Relaxed surfaces of ThOsSi (P4/nmm)

Miller indices refer to the conventional cell with roughly a = 4.2 Å, c = 7.1 Å. A slab's termination, or an adsorbate's site, needn't be the most stable one. Unless it was free, the lattice is the bulk crystal's, which may come from another functional.

A (001) slab (4 Os, 4 Si and 4 Th atoms), relaxed in RPBE:
12
Lattice="4.2449 0 0 0 4.2449 0 0 0 27.0814" pbc="T T F"
Th 1.061 1.061 7.886
Si 3.184 3.184 8.691
Os 3.184 1.061 9.994
Os 1.061 3.184 9.994
Si 1.061 1.061 11.352
Th 3.184 3.184 12.24
Th 1.061 1.061 14.842
Si 3.184 3.184 15.73
Os 3.184 1.061 17.088
Os 1.061 3.184 17.088
Si 1.061 1.061 18.39
Th 3.184 3.184 19.196

A (001) slab with H added as an adsorbate (1 H, 8 Os, 8 Si and 8 Th atoms), relaxed in RPBE with the first 16 atoms held:
25
Lattice="4.2449 4.2449 0 -4.2449 4.2449 0 0 0 27.0814" pbc="T T F"
Th 1.061 1.061 6.636
Th 1.061 5.306 6.636
Si -1.061 3.184 7.441
Si 3.184 3.184 7.441
Os -1.061 1.061 8.744
Os -3.184 3.184 8.744
Os 1.061 3.184 8.744
Os -1.061 5.306 8.744
Si 1.061 1.061 10.102
Si 1.061 5.306 10.102
Th -1.061 3.184 10.99
Th 3.184 3.184 10.99
Th 1.061 1.061 13.592
Th 1.061 5.306 13.592
Si -1.061 3.184 14.48
Si 3.184 3.184 14.48
Os -1.061 5.306 15.741
Os -1.061 1.061 15.849
Os -3.184 3.184 15.805
Os 1.061 3.184 15.805
Si -3.088 5.306 17.101
Si 0.966 5.306 17.101
Th -1.061 3.013 18.012
Th 3.184 3.354 18.012
H 3.183 5.306 19.378
